Relaxed structures: Fr2PdSe2

One point defect at a time was put into Fr2PdSe2: Se interstitial; Pd interstitial. The perfect cell has 40 atoms. Its lattice was held, and the atoms relaxed.

Fr2PdSe2 (Immm), relaxed in HSE06:
{"group": "Immm", "cell": {"a": 3.891, "b": 7.989, "c": 10.975}, "sites": [["Fr", "4i", 0, 0, 0.3081], ["Pd", "2b", 0, 0.5, 0.5], ["Se", "4g", 0, 0.1992, 0]]}

Fr2PdSe2 (Immm), relaxed in PBEsol:
{"group": "Immm", "cell": {"a": 3.872, "b": 7.755, "c": 10.778}, "sites": [["Fr", "4i", 0, 0, 0.3075], ["Pd", "2b", 0, 0.5, 0.5], ["Se", "4g", 0, 0.2028, 0]]}

Fr2PdSe2 (Immm), relaxed in r2SCAN:
{"group": "Immm", "cell": {"a": 3.899, "b": 7.979, "c": 10.974}, "sites": [["Fr", "4i", 0, 0, 0.3074], ["Pd", "2b", 0, 0.5, 0.5], ["Se", "4g", 0, 0.2009, 0]]}

Fr2PdSe2 (Immm), relaxed in r2SCAN+rVV10:
{"group": "Immm", "cell": {"a": 3.876, "b": 7.851, "c": 10.861}, "sites": [["Fr", "4i", 0, 0, 0.3067], ["Pd", "2b", 0, 0.5, 0.5], ["Se", "4g", 0, 0.204, 0]]}

A neutral Se interstitial in Fr2PdSe2 (Immm), 40-atom cell, relaxed in HSE06:
41
Lattice="7.7821 -7.9893 0 7.7821 7.9893 0 -7.7821 0 10.9749" pbc="T T T"
Fr 9.728 -3.951 2.018
Fr 5.619 -3.709 2.123
Fr 6.054 4.281 2.123
Fr 9.728 3.145 2.176
Fr -0.19 0.641 3.088
Fr 4.081 0.641 3.088
Fr 7.754 -0.161 3.412
Fr 11.701 -0.161 3.412
Se 1.946 -1.852 3.472
Se 1.946 5.582 5.437
Se 5.832 -5.585 5.544
Pd 7.768 -3.98 5.477
Se 5.776 -2.429 5.517
Se 5.841 2.404 5.544
Se 1.946 2.453 5.453
Pd 3.906 4.01 5.477
Se 5.897 5.56 5.517
Pd 0.012 -4.088 5.627
Pd 3.879 -4.088 5.627
Se 1.946 -5.718 5.664
Se 1.946 -2.566 5.686
Fr -0.001 0.038 7.506
Fr 3.892 0.038 7.506
Fr -3.877 -0.071 7.56
Fr 7.768 -0.071 7.56
Fr 1.946 -4.02 8.943
Fr -1.973 -3.934 8.879
Fr 1.946 4.015 8.883
Fr -1.918 4.056 8.879
Se -0.037 -6.333 10.744
Se -3.854 1.657 10.744
Pd -5.837 0.096 10.837
Se -3.955 -1.529 10.905
Pd -1.966 -0.008 10.859
Pd 1.946 -0.029 10.921
Pd 5.857 -0.008 10.859
Se -0.029 1.541 10.861
Se 3.92 1.541 10.861
Se 0.064 6.46 10.905
Se -0.018 -1.601 10.958
Se 3.909 -1.601 10.958

A neutral Se interstitial in Fr2PdSe2 (Immm), 40-atom cell, relaxed in PBEsol:
41
Lattice="7.7442 -7.755 0 7.7442 7.755 0 -7.7442 0 10.7781" pbc="T T T"
Fr 9.68 -3.849 1.977
Fr 5.561 -3.625 2.082
Fr 6.055 4.13 2.082
Fr 9.68 2.902 2.222
Fr -0.218 0.622 3.055
Fr 4.09 0.622 3.055
Se 1.936 -1.817 3.156
Fr 7.713 -0.192 3.376
Fr 11.648 -0.192 3.376
Pd 7.721 -3.866 5.385
Se 1.936 -2.438 5.434
Se 5.739 -2.325 5.401
Se 1.936 2.352 5.36
Pd 3.895 3.889 5.385
Se 1.936 5.426 5.356
Se 5.877 5.43 5.401
Se 5.79 -5.449 5.491
Pd 0.026 -3.959 5.512
Pd 3.846 -3.959 5.512
Se 5.827 2.306 5.491
Se 1.936 -5.577 5.612
Fr 0.007 0.018 7.378
Fr 3.865 0.018 7.378
Fr -3.856 -0.076 7.451
Fr 7.728 -0.076 7.451
Fr -1.975 -3.786 8.723
Fr 1.936 -3.841 8.736
Fr 1.936 3.893 8.732
Fr -1.897 3.969 8.723
Se -0.042 -6.085 10.559
Se -0.036 1.524 10.647
Se 3.908 1.524 10.647
Se -3.83 1.67 10.559
Se -3.956 -1.489 10.741
Pd -1.966 0.001 10.667
Pd 1.936 -0.026 10.72
Pd 5.838 0.001 10.667
Pd -5.808 0.141 10.673
Se 0.084 6.266 10.741
Se -0.026 -1.57 10.772
Se 3.898 -1.57 10.772

A neutral Se interstitial in Fr2PdSe2 (Immm), 40-atom cell, relaxed in r2SCAN:
41
Lattice="7.7983 -7.979 0 7.7983 7.979 0 -7.7983 0 10.9744" pbc="T T T"
Fr 9.748 -3.958 2.026
Fr 5.65 -3.727 2.128
Fr 6.048 4.252 2.128
Fr 9.748 3.174 2.166
Fr -0.212 0.641 3.083
Fr 4.111 0.641 3.083
Fr 7.782 -0.147 3.407
Fr 11.714 -0.147 3.407
Se 1.95 -1.817 3.47
Se 1.95 2.436 5.449
Se 1.95 5.582 5.439
Pd 7.78 -3.973 5.474
Se 5.784 -2.404 5.508
Pd 3.917 4.006 5.474
Se 5.913 5.575 5.508
Se 5.839 -5.59 5.552
Pd 0.017 -4.082 5.629
Pd 3.882 -4.082 5.629
Se 5.858 2.389 5.552
Se 1.95 -5.725 5.659
Se 1.95 -2.555 5.682
Fr 0.002 0.036 7.511
Fr 3.898 0.036 7.511
Fr -3.886 -0.079 7.57
Fr 7.785 -0.079 7.57
Fr 1.95 -4.003 8.929
Fr -1.98 -3.922 8.868
Fr 1.95 4.001 8.867
Fr -1.919 4.057 8.868
Se -0.038 -6.31 10.736
Se -3.861 1.669 10.736
Pd -5.849 0.098 10.847
Se -3.971 -1.55 10.924
Pd -1.975 -0.017 10.86
Pd 1.95 -0.028 10.924
Pd 5.874 -0.017 10.86
Se -0.038 1.548 10.861
Se 3.937 1.548 10.861
Se 0.072 6.429 10.924
Se -0.017 -1.613 10.96
Se 3.916 -1.613 10.96

A neutral Se interstitial in Fr2PdSe2 (Immm), 40-atom cell, relaxed in r2SCAN+rVV10:
41
Lattice="7.7521 -7.8511 0 7.7521 7.8511 0 -7.7521 0 10.8613" pbc="T T T"
Fr 9.69 -3.911 2.006
Fr 5.629 -3.694 2.106
Fr 9.69 3.125 2.139
Fr 5.999 4.158 2.106
Fr -0.239 0.633 3.053
Fr 4.115 0.633 3.053
Se 1.938 -1.763 3.396
Fr 7.746 -0.133 3.37
Fr 11.634 -0.133 3.37
Pd 7.73 -3.914 5.416
Se 5.746 -2.339 5.435
Se 1.938 2.368 5.39
Pd 3.898 3.937 5.416
Se 1.938 5.504 5.38
Se 5.882 5.512 5.435
Se 5.795 -5.523 5.512
Se 5.834 2.328 5.512
Se 1.938 -5.652 5.603
Pd 0.02 -4.011 5.57
Pd 3.856 -4.011 5.57
Se 1.938 -2.48 5.612
Fr 0.003 0.028 7.441
Fr 3.873 0.028 7.441
Fr -3.864 -0.092 7.505
Fr 7.74 -0.092 7.505
Fr 1.938 -3.916 8.82
Fr -1.972 -3.842 8.771
Fr 1.938 3.925 8.764
Fr -1.904 4.009 8.771
Se -0.038 -6.182 10.627
Se -3.838 1.669 10.627
Pd -1.969 -0.021 10.75
Pd 5.845 -0.021 10.75
Se -0.048 1.545 10.741
Se 3.924 1.545 10.741
Se -3.958 -1.554 10.833
Pd 1.938 -0.023 10.806
Pd -5.814 0.1 10.754
Se 0.082 6.297 10.833
Se -0.017 -1.605 10.851
Se 3.893 -1.605 10.851

A neutral Pd interstitial in Fr2PdSe2 (Immm), 40-atom cell, relaxed in HSE06:
41
Lattice="7.7821 -7.9893 0 7.7821 7.9893 0 -7.7821 0 10.9749" pbc="T T T"
Se 7.764 -1.635 0.011
Se 11.691 -1.635 0.011
Pd 5.797 -0.053 0.012
Pd 13.658 -0.053 0.012
Pd 1.946 0.08 0.051
Se 3.78 -1.588 0.179
Se 7.893 6.402 0.179
Fr 9.728 -4.009 2.102
Fr 5.721 -3.889 2.146
Fr 9.728 3.185 2.111
Fr 5.952 4.101 2.146
Pd 1.946 -1.846 2.297
Fr 7.766 -0.083 3.418
Fr 11.689 -0.083 3.418
Fr -0.083 0.353 3.389
Fr 3.974 0.353 3.389
Se 1.946 -2.355 4.9
Pd 0.028 -3.922 5.402
Pd 3.863 -3.922 5.402
Se 1.946 -5.547 5.55
Pd 7.766 -3.933 5.539
Se 5.822 -2.342 5.473
Pd 3.907 4.056 5.539
Se 1.946 5.628 5.515
Se 5.852 5.647 5.473
Se 5.793 -5.505 5.615
Se 1.946 2.483 5.572
Se 5.88 2.485 5.615
Fr 0.023 -0.039 7.494
Fr 3.868 -0.039 7.494
Fr -3.883 0.008 7.659
Fr 7.774 0.008 7.659
Fr 1.946 -3.993 8.835
Fr -1.976 -3.916 8.907
Fr 1.946 3.994 8.946
Fr -1.915 4.073 8.907
Se -0.049 1.487 10.819
Se 3.94 1.487 10.819
Se -0.037 -6.352 10.938
Pd 1.946 -0.062 10.906
Se -3.854 1.637 10.938

A neutral Pd interstitial in Fr2PdSe2 (Immm), 40-atom cell, relaxed in PBEsol:
41
Lattice="7.7442 -7.755 0 7.7442 7.755 0 -7.7442 0 10.7781" pbc="T T T"
Se 7.724 -1.616 0.01
Se 11.636 -1.616 0.01
Pd 5.756 -0.066 0.022
Pd 13.604 -0.066 0.022
Pd 1.936 0.12 0.04
Se 3.731 -1.566 0.197
Se 7.885 6.189 0.197
Fr 9.68 -3.893 2.073
Fr 5.683 -3.779 2.114
Fr 9.68 3.031 2.086
Fr 5.933 3.976 2.114
Pd 1.936 -1.798 2.205
Fr -0.093 0.36 3.325
Fr 3.965 0.36 3.325
Fr 7.727 -0.086 3.354
Fr 11.633 -0.086 3.354
Se 1.936 -2.258 4.756
Pd 0.035 -3.805 5.305
Pd 3.837 -3.805 5.305
Pd 7.725 -3.817 5.441
Se 5.786 -2.246 5.377
Pd 3.892 3.938 5.441
Se 1.936 5.486 5.427
Se 5.831 5.509 5.377
Se 1.936 -5.417 5.464
Se 5.759 -5.368 5.521
Se 1.936 2.389 5.47
Se 5.858 2.387 5.521
Fr 0.03 -0.041 7.36
Fr 3.842 -0.041 7.36
Fr -3.861 0.005 7.532
Fr 7.733 0.005 7.532
Fr 1.936 -3.865 8.67
Fr -1.978 -3.788 8.745
Fr -1.894 3.967 8.745
Fr 1.936 3.866 8.787
Se -0.062 1.459 10.618
Se 3.934 1.459 10.618
Se -0.049 -6.118 10.741
Pd 1.936 -0.062 10.708
Se -3.824 1.637 10.741

A neutral Pd interstitial in Fr2PdSe2 (Immm), 40-atom cell, relaxed in r2SCAN:
41
Lattice="7.7983 -7.979 0 7.7983 7.979 0 -7.7983 0 10.9744" pbc="T T T"
Se 7.781 -1.647 0.013
Se 11.715 -1.647 0.013
Pd 5.803 -0.058 0.015
Pd 13.692 -0.058 0.015
Pd 1.95 0.089 0.055
Se 3.778 -1.603 0.194
Se 7.919 6.376 0.194
Fr 9.748 -4.004 2.112
Fr 9.748 3.16 2.119
Fr 5.732 -3.89 2.155
Fr 5.966 4.089 2.155
Pd 1.95 -1.843 2.277
Fr 7.784 -0.082 3.41
Fr 11.712 -0.082 3.41
Fr -0.091 0.365 3.385
Fr 3.99 0.365 3.385
Se 1.95 -2.337 4.861
Pd 0.032 -3.917 5.4
Pd 3.868 -3.917 5.4
Pd 7.78 -3.929 5.54
Se 5.831 -2.324 5.471
Pd 3.917 4.05 5.54
Se 1.95 5.633 5.52
Se 5.867 5.655 5.471
Se 1.95 -5.557 5.558
Se 5.802 -5.513 5.62
Se 1.95 2.467 5.575
Se 5.896 2.466 5.62
Fr 0.026 -0.045 7.498
Fr 3.873 -0.045 7.498
Fr -3.89 0.004 7.669
Fr 7.789 0.004 7.669
Fr 1.95 -3.979 8.823
Fr -1.984 -3.903 8.9
Fr 1.95 3.986 8.941
Fr -1.915 4.076 8.9
Se -0.055 1.498 10.81
Se 3.954 1.498 10.81
Se -0.038 -6.323 10.936
Pd 1.95 -0.06 10.904
Se -3.862 1.656 10.936

A neutral Pd interstitial in Fr2PdSe2 (Immm), 40-atom cell, relaxed in r2SCAN+rVV10:
41
Lattice="7.7521 -7.8511 0 7.7521 7.8511 0 -7.7521 0 10.8613" pbc="T T T"
Se 7.736 -1.642 0.015
Se 11.645 -1.642 0.015
Pd 5.767 -0.059 0.013
Pd 13.613 -0.059 0.013
Pd 1.938 0.091 0.048
Se 3.756 -1.603 0.191
Se 7.872 6.248 0.191
Fr 9.69 -3.94 2.098
Fr 5.705 -3.84 2.139
Fr 9.69 3.114 2.1
Fr 5.923 4.011 2.139
Pd 1.938 -1.806 2.258
Fr -0.097 0.364 3.346
Fr 3.973 0.364 3.346
Fr 7.74 -0.07 3.362
Fr 11.64 -0.07 3.362
Se 1.938 -2.27 4.838
Pd 0.036 -3.853 5.354
Pd 3.841 -3.853 5.354
Se 5.795 -2.265 5.412
Se 5.833 5.586 5.412
Se 1.938 -5.502 5.506
Pd 7.732 -3.868 5.479
Se 1.938 2.405 5.516
Pd 3.896 3.983 5.479
Se 1.938 5.561 5.459
Se 5.763 -5.45 5.564
Se 5.865 2.401 5.564
Fr 0.029 -0.05 7.432
Fr 3.848 -0.05 7.432
Fr -3.867 -0.003 7.594
Fr 7.743 -0.003 7.594
Fr 1.938 -3.904 8.717
Fr -1.973 -3.839 8.8
Fr 1.938 3.927 8.835
Fr -1.903 4.012 8.8
Se -0.061 1.497 10.698
Se 3.937 1.497 10.698
Se -0.037 -6.196 10.818
Pd 1.938 -0.054 10.793
Se -3.839 1.655 10.818
